Relaxed structures from a DFT study of O2 adsorbed on bare monoclinic HfO2(001)

They can include metastable forms and reference structures, such as a clean host or a free molecule. Learned potentials proposed many of the starting structures, and made any amorphous part.

A slab (Hf32O66), relaxed in r2SCAN+rVV10 with the first 24 atoms held:
98
Lattice="10.179 0 0 0 10.3684 0 0 0 27" pbc="T T F"
O 4.043 3.686 5
O 9.132 3.686 5
O 4.043 8.87 5
O 9.132 8.87 5
O 1.29 1.035 5.263
O 6.38 1.035 5.263
O 1.29 6.219 5.263
O 6.38 6.219 5.263
Hf 2.806 4.949 5.895
Hf 7.896 4.949 5.895
Hf 2.806 10.133 5.895
Hf 7.896 10.133 5.895
Hf 0.106 2.399 6.099
Hf 5.196 2.399 6.099
Hf 0.106 7.583 6.099
Hf 5.196 7.583 6.099
O 1.55 3.67 6.667
O 6.64 3.67 6.667
O 1.55 8.854 6.667
O 6.64 8.854 6.667
O 3.633 1.3 6.998
O 8.723 1.3 6.998
O 3.633 6.484 6.998
O 8.723 6.484 6.998
O 3.929 3.969 7.574
O 9.016 3.966 7.6
O 3.925 9.146 7.591
O 9.014 9.155 7.596
O 0.875 1.595 7.983
O 5.963 1.599 7.984
O 0.874 6.78 7.994
O 5.964 6.786 7.985
Hf 2.471 2.808 8.457
Hf 7.555 2.809 8.473
Hf 2.462 8.003 8.477
Hf 7.554 7.996 8.47
Hf 4.757 0.225 8.817
Hf 9.825 0.248 8.822
Hf 4.738 5.423 8.808
Hf 9.839 5.416 8.829
O 1.217 4.15 9.304
O 6.332 4.195 9.275
O 6.323 9.347 9.3
O 1.22 9.366 9.296
O 3.199 1.308 9.719
O 8.279 1.315 9.72
O 3.187 6.496 9.732
O 8.288 6.505 9.733
O 3.601 3.856 10.14
O 8.688 3.866 10.227
O 3.575 9.028 10.2
O 8.675 9.044 10.212
O 5.56 0.995 10.632
O 0.468 1.034 10.658
O 0.46 6.186 10.669
O 5.543 6.191 10.652
Hf 2.06 4.927 11.109
Hf 7.126 4.95 11.096
Hf 2.046 10.139 11.101
Hf 7.136 10.143 11.126
Hf 4.332 2.393 11.428
Hf 9.455 2.409 11.509
Hf 4.291 7.531 11.493
Hf 9.417 7.57 11.463
O 5.964 3.542 11.89
O 0.792 8.801 11.942
O 0.843 3.63 12.032
O 5.844 8.821 11.966
O 7.977 1.245 12.335
O 2.811 1.284 12.33
O 2.806 6.375 12.367
O 7.906 6.44 12.352
O 3.279 3.84 12.777
O 3.127 9.093 12.869
O 8.201 9.099 12.927
O 8.234 3.924 12.97
O 5.232 1.511 13.233
O 0.144 1.592 13.349
O 0.096 6.735 13.332
O 5.164 6.728 13.299
Hf 1.821 2.645 13.788
Hf 6.652 2.808 13.82
Hf 6.61 7.999 13.819
Hf 1.542 8.047 13.853
Hf 4.066 0.145 14
Hf 9.031 0.283 14.043
Hf 8.894 5.554 14.022
Hf 3.846 5.411 14.099
O 5.475 4.188 14.612
O 5.513 9.341 14.745
O 0.339 9.386 14.688
O 0.146 4.078 14.784
O 2.789 1.297 14.922
O 7.769 1.514 14.936
O 2.787 6.932 14.917
O 7.726 6.76 14.978
O 2.347 4.202 15.178
O 1.107 4.722 15.668

A slab (Hf32O66, net moment 2 μB), relaxed in r2SCAN+rVV10 with the first 24 atoms held:
98
Lattice="10.179 0 0 0 10.3684 0 0 0 27" pbc="T T F"
O 4.043 3.686 5
O 9.132 3.686 5
O 4.043 8.87 5
O 9.132 8.87 5
O 1.29 1.035 5.263
O 6.38 1.035 5.263
O 1.29 6.219 5.263
O 6.38 6.219 5.263
Hf 2.806 4.949 5.895
Hf 7.896 4.949 5.895
Hf 2.806 10.133 5.895
Hf 7.896 10.133 5.895
Hf 0.106 2.399 6.099
Hf 5.196 2.399 6.099
Hf 0.106 7.583 6.099
Hf 5.196 7.583 6.099
O 1.55 3.67 6.667
O 6.64 3.67 6.667
O 1.55 8.854 6.667
O 6.64 8.854 6.667
O 3.633 1.3 6.998
O 8.723 1.3 6.998
O 3.633 6.484 6.998
O 8.723 6.484 6.998
O 3.924 3.966 7.595
O 9.014 3.967 7.595
O 3.924 9.151 7.597
O 9.015 9.151 7.594
O 0.875 1.599 7.985
O 5.963 1.601 7.986
O 0.875 6.783 7.983
O 5.964 6.784 7.985
Hf 2.461 2.817 8.474
Hf 7.551 2.817 8.472
Hf 2.46 8.001 8.473
Hf 7.551 8.001 8.472
Hf 4.744 0.241 8.818
Hf 9.834 0.239 8.817
Hf 4.745 5.423 8.817
Hf 9.833 5.425 8.817
O 1.226 4.178 9.293
O 6.317 4.177 9.294
O 1.226 9.36 9.296
O 6.319 9.365 9.29
O 3.196 1.323 9.728
O 8.289 1.325 9.725
O 3.199 6.507 9.723
O 8.288 6.509 9.724
O 3.584 3.862 10.212
O 8.674 3.866 10.212
O 3.585 9.05 10.217
O 8.678 9.051 10.208
O 0.467 1.014 10.646
O 5.554 1.011 10.648
O 0.469 6.202 10.642
O 5.553 6.192 10.647
Hf 7.129 4.95 11.121
Hf 2.042 4.954 11.117
Hf 2.041 10.137 11.122
Hf 7.131 10.135 11.116
Hf 4.319 2.37 11.472
Hf 9.41 2.375 11.465
Hf 4.324 7.558 11.466
Hf 9.416 7.563 11.465
O 5.919 8.764 11.938
O 0.812 3.601 11.95
O 5.905 3.591 11.953
O 0.828 8.777 11.959
O 7.942 1.228 12.344
O 2.857 6.413 12.342
O 7.949 6.413 12.34
O 2.856 1.218 12.352
O 3.148 3.894 12.927
O 8.237 3.894 12.936
O 8.251 9.077 12.924
O 3.159 9.075 12.954
O 0.138 1.528 13.275
O 5.221 1.526 13.283
O 0.144 6.714 13.273
O 5.227 6.715 13.278
Hf 1.578 2.81 13.835
Hf 6.672 2.793 13.837
Hf 1.589 7.982 13.846
Hf 6.69 7.977 13.824
Hf 9.055 0.248 14.038
Hf 3.976 5.421 14.037
Hf 9.064 5.431 14.038
Hf 3.964 0.245 14.067
O 5.542 9.366 14.649
O 0.394 4.166 14.68
O 5.492 4.159 14.676
O 0.385 9.341 14.677
O 7.828 1.514 14.941
O 2.745 1.562 14.937
O 2.72 6.657 14.938
O 7.834 6.692 14.939
O 3.051 9.305 16.084
O 2.48 9.676 17.078

A slab (Hf32O66), relaxed in r2SCAN+rVV10 with the first 24 atoms held:
98
Lattice="10.179 0 0 0 10.3684 0 0 0 27" pbc="T T F"
O 4.043 3.686 5
O 9.132 3.686 5
O 4.043 8.87 5
O 9.132 8.87 5
O 1.29 1.035 5.263
O 6.38 1.035 5.263
O 1.29 6.219 5.263
O 6.38 6.219 5.263
Hf 2.806 4.949 5.895
Hf 7.896 4.949 5.895
Hf 2.806 10.133 5.895
Hf 7.896 10.133 5.895
Hf 0.106 2.399 6.099
Hf 5.196 2.399 6.099
Hf 0.106 7.583 6.099
Hf 5.196 7.583 6.099
O 1.55 3.67 6.667
O 6.64 3.67 6.667
O 1.55 8.854 6.667
O 6.64 8.854 6.667
O 3.633 1.3 6.998
O 8.723 1.3 6.998
O 3.633 6.484 6.998
O 8.723 6.484 6.998
O 3.929 3.969 7.574
O 9.016 3.966 7.6
O 3.925 9.146 7.591
O 9.014 9.155 7.596
O 0.875 1.595 7.983
O 5.963 1.599 7.984
O 0.874 6.78 7.994
O 5.963 6.786 7.985
Hf 2.471 2.808 8.457
Hf 7.555 2.809 8.473
Hf 2.462 8.003 8.477
Hf 7.554 7.996 8.47
Hf 4.757 0.225 8.817
Hf 9.825 0.248 8.822
Hf 4.738 5.423 8.808
Hf 9.839 5.416 8.829
O 1.217 4.15 9.304
O 6.332 4.195 9.275
O 6.323 9.347 9.301
O 1.22 9.366 9.296
O 3.199 1.307 9.719
O 8.279 1.315 9.72
O 3.187 6.496 9.732
O 8.288 6.505 9.733
O 3.601 3.855 10.14
O 8.688 3.865 10.228
O 3.576 9.028 10.2
O 8.675 9.044 10.212
O 5.56 0.995 10.632
O 0.468 1.034 10.659
O 0.46 6.185 10.67
O 5.544 6.191 10.653
Hf 2.06 4.926 11.109
Hf 7.126 4.95 11.097
Hf 2.046 10.139 11.101
Hf 7.136 10.143 11.126
Hf 4.332 2.393 11.428
Hf 9.455 2.408 11.509
Hf 4.291 7.53 11.493
Hf 9.417 7.569 11.464
O 5.965 3.541 11.89
O 0.792 8.801 11.942
O 0.843 3.629 12.033
O 5.845 8.821 11.966
O 7.977 1.245 12.335
O 2.811 1.284 12.329
O 2.806 6.375 12.367
O 7.906 6.439 12.352
O 3.279 3.84 12.777
O 3.127 9.092 12.869
O 8.201 9.098 12.926
O 8.234 3.923 12.971
O 5.233 1.511 13.233
O 0.144 1.591 13.35
O 0.096 6.735 13.333
O 5.164 6.727 13.3
Hf 1.822 2.643 13.788
Hf 6.652 2.808 13.821
Hf 6.611 7.997 13.819
Hf 1.542 8.047 13.853
Hf 4.067 0.144 14
Hf 9.031 0.283 14.043
Hf 8.895 5.553 14.023
Hf 3.846 5.41 14.1
O 5.475 4.187 14.611
O 5.513 9.34 14.745
O 0.338 9.386 14.688
O 0.146 4.078 14.784
O 2.79 1.295 14.921
O 7.769 1.514 14.937
O 2.786 6.931 14.918
O 7.726 6.759 14.978
O 2.348 4.199 15.18
O 1.109 4.717 15.671

A slab (Hf32O66, net moment 2 μB), relaxed in r2SCAN+rVV10 with the first 24 atoms held:
98
Lattice="10.179 0 0 0 10.3684 0 0 0 27" pbc="T T F"
O 4.043 3.686 5
O 9.132 3.686 5
O 4.043 8.87 5
O 9.132 8.87 5
O 1.29 1.035 5.263
O 6.38 1.035 5.263
O 1.29 6.219 5.263
O 6.38 6.219 5.263
Hf 2.806 4.949 5.895
Hf 7.896 4.949 5.895
Hf 2.806 10.133 5.895
Hf 7.896 10.133 5.895
Hf 0.106 2.399 6.099
Hf 5.196 2.399 6.099
Hf 0.106 7.583 6.099
Hf 5.196 7.583 6.099
O 1.55 3.67 6.667
O 6.64 3.67 6.667
O 1.55 8.854 6.667
O 6.64 8.854 6.667
O 3.633 1.3 6.998
O 8.723 1.3 6.998
O 3.633 6.484 6.998
O 8.723 6.484 6.998
O 3.924 3.966 7.596
O 9.013 3.967 7.596
O 3.923 9.15 7.597
O 9.014 9.15 7.596
O 0.876 1.599 7.983
O 5.965 1.599 7.983
O 0.875 6.784 7.983
O 5.966 6.782 7.983
Hf 2.459 2.818 8.474
Hf 7.549 2.818 8.473
Hf 2.459 8.002 8.475
Hf 7.55 8.001 8.473
Hf 4.745 0.241 8.816
Hf 9.835 0.24 8.817
Hf 4.744 5.425 8.816
Hf 9.833 5.426 8.817
O 1.226 4.178 9.295
O 6.313 4.175 9.297
O 1.228 9.362 9.297
O 6.316 9.361 9.293
O 3.2 1.325 9.724
O 8.29 1.326 9.724
O 3.2 6.51 9.725
O 8.289 6.51 9.724
O 3.583 3.867 10.216
O 8.671 3.868 10.214
O 3.585 9.052 10.219
O 8.676 9.052 10.214
O 0.47 1.017 10.642
O 5.559 1.015 10.642
O 0.47 6.203 10.642
O 5.557 6.199 10.642
Hf 2.039 4.954 11.122
Hf 7.127 4.95 11.123
Hf 2.043 10.14 11.126
Hf 7.129 10.134 11.12
Hf 4.324 2.373 11.465
Hf 9.409 2.373 11.463
Hf 4.325 7.558 11.466
Hf 9.416 7.561 11.467
O 0.812 3.599 11.952
O 5.906 3.594 11.96
O 0.825 8.779 11.957
O 5.915 8.77 11.95
O 2.862 1.228 12.345
O 7.945 1.224 12.342
O 2.858 6.414 12.344
O 7.952 6.408 12.341
O 3.147 3.894 12.941
O 8.237 3.888 12.942
O 8.247 9.071 12.939
O 3.158 9.085 12.956
O 0.142 1.521 13.262
O 5.233 1.518 13.27
O 0.146 6.709 13.272
O 5.237 6.698 13.267
Hf 1.578 2.797 13.834
Hf 6.677 2.788 13.842
Hf 1.593 7.978 13.84
Hf 6.682 7.97 13.834
Hf 9.072 0.238 14.041
Hf 3.978 5.425 14.043
Hf 9.067 5.425 14.04
Hf 3.98 0.251 14.066
O 5.489 4.149 14.682
O 0.397 4.157 14.68
O 0.406 9.339 14.679
O 5.497 9.324 14.669
O 2.701 1.502 14.934
O 7.845 1.507 14.938
O 2.743 6.686 14.941
O 7.83 6.682 14.94
O 5.211 1.372 16.396
O 4.713 2.115 17.203

A slab (Hf32O66, net moment 2 μB), relaxed in r2SCAN+rVV10 with the first 24 atoms held:
98
Lattice="10.179 0 0 0 10.3684 0 0 0 27" pbc="T T F"
O 4.04 3.69 5
O 9.13 3.69 5
O 4.04 8.87 5
O 9.13 8.87 5
O 1.29 1.03 5.26
O 6.38 1.03 5.26
O 1.29 6.22 5.26
O 6.38 6.22 5.26
Hf 2.81 4.95 5.9
Hf 7.9 4.95 5.9
Hf 2.81 10.13 5.9
Hf 7.9 10.13 5.9
Hf 0.11 2.4 6.1
Hf 5.2 2.4 6.1
Hf 0.11 7.58 6.1
Hf 5.2 7.58 6.1
O 1.55 3.67 6.67
O 6.64 3.67 6.67
O 1.55 8.85 6.67
O 6.64 8.85 6.67
O 3.63 1.3 7
O 8.72 1.3 7
O 3.63 6.48 7
O 8.72 6.48 7
O 3.925 3.963 7.6
O 9.016 3.963 7.598
O 3.923 9.148 7.599
O 9.013 9.149 7.599
O 0.875 1.597 7.983
O 5.965 1.596 7.983
O 0.876 6.779 7.984
O 5.965 6.779 7.984
Hf 2.46 2.815 8.475
Hf 7.551 2.814 8.474
Hf 2.459 7.999 8.476
Hf 7.549 7.999 8.475
Hf 4.744 0.239 8.818
Hf 9.834 0.24 8.818
Hf 4.745 5.421 8.819
Hf 9.836 5.42 8.82
O 1.228 4.174 9.3
O 6.317 4.174 9.296
O 1.225 9.359 9.297
O 6.313 9.356 9.299
O 3.2 1.323 9.726
O 8.289 1.323 9.726
O 3.2 6.506 9.726
O 8.291 6.507 9.726
O 3.586 3.865 10.221
O 8.677 3.865 10.216
O 3.582 9.048 10.218
O 8.671 9.049 10.216
O 0.471 1.017 10.643
O 5.558 1.013 10.643
O 0.471 6.199 10.644
O 5.56 6.197 10.644
Hf 7.13 4.947 11.122
Hf 2.043 4.953 11.128
Hf 2.039 10.135 11.123
Hf 7.127 10.132 11.125
Hf 4.326 2.372 11.468
Hf 9.416 2.374 11.469
Hf 4.324 7.554 11.467
Hf 9.41 7.554 11.465
O 0.825 3.592 11.959
O 5.915 3.583 11.952
O 0.812 8.781 11.954
O 5.906 8.775 11.962
O 2.859 1.227 12.346
O 7.953 1.22 12.343
O 2.863 6.409 12.347
O 7.946 6.405 12.344
O 8.248 3.884 12.941
O 3.148 9.075 12.943
O 8.238 9.069 12.945
O 3.158 3.897 12.958
O 0.146 1.522 13.274
O 5.238 1.511 13.269
O 0.143 6.702 13.264
O 5.234 6.699 13.271
Hf 1.594 2.791 13.842
Hf 6.682 2.783 13.836
Hf 1.578 7.979 13.836
Hf 6.678 7.969 13.845
Hf 3.979 0.237 14.045
Hf 9.067 0.239 14.042
Hf 9.073 5.419 14.042
Hf 3.98 5.433 14.068
O 5.497 4.137 14.671
O 0.407 4.152 14.681
O 0.397 9.339 14.682
O 5.489 9.33 14.685
O 2.744 1.499 14.942
O 7.83 1.495 14.942
O 2.702 6.684 14.936
O 7.846 6.688 14.939
O 5.219 6.551 16.391
O 4.729 7.286 17.21
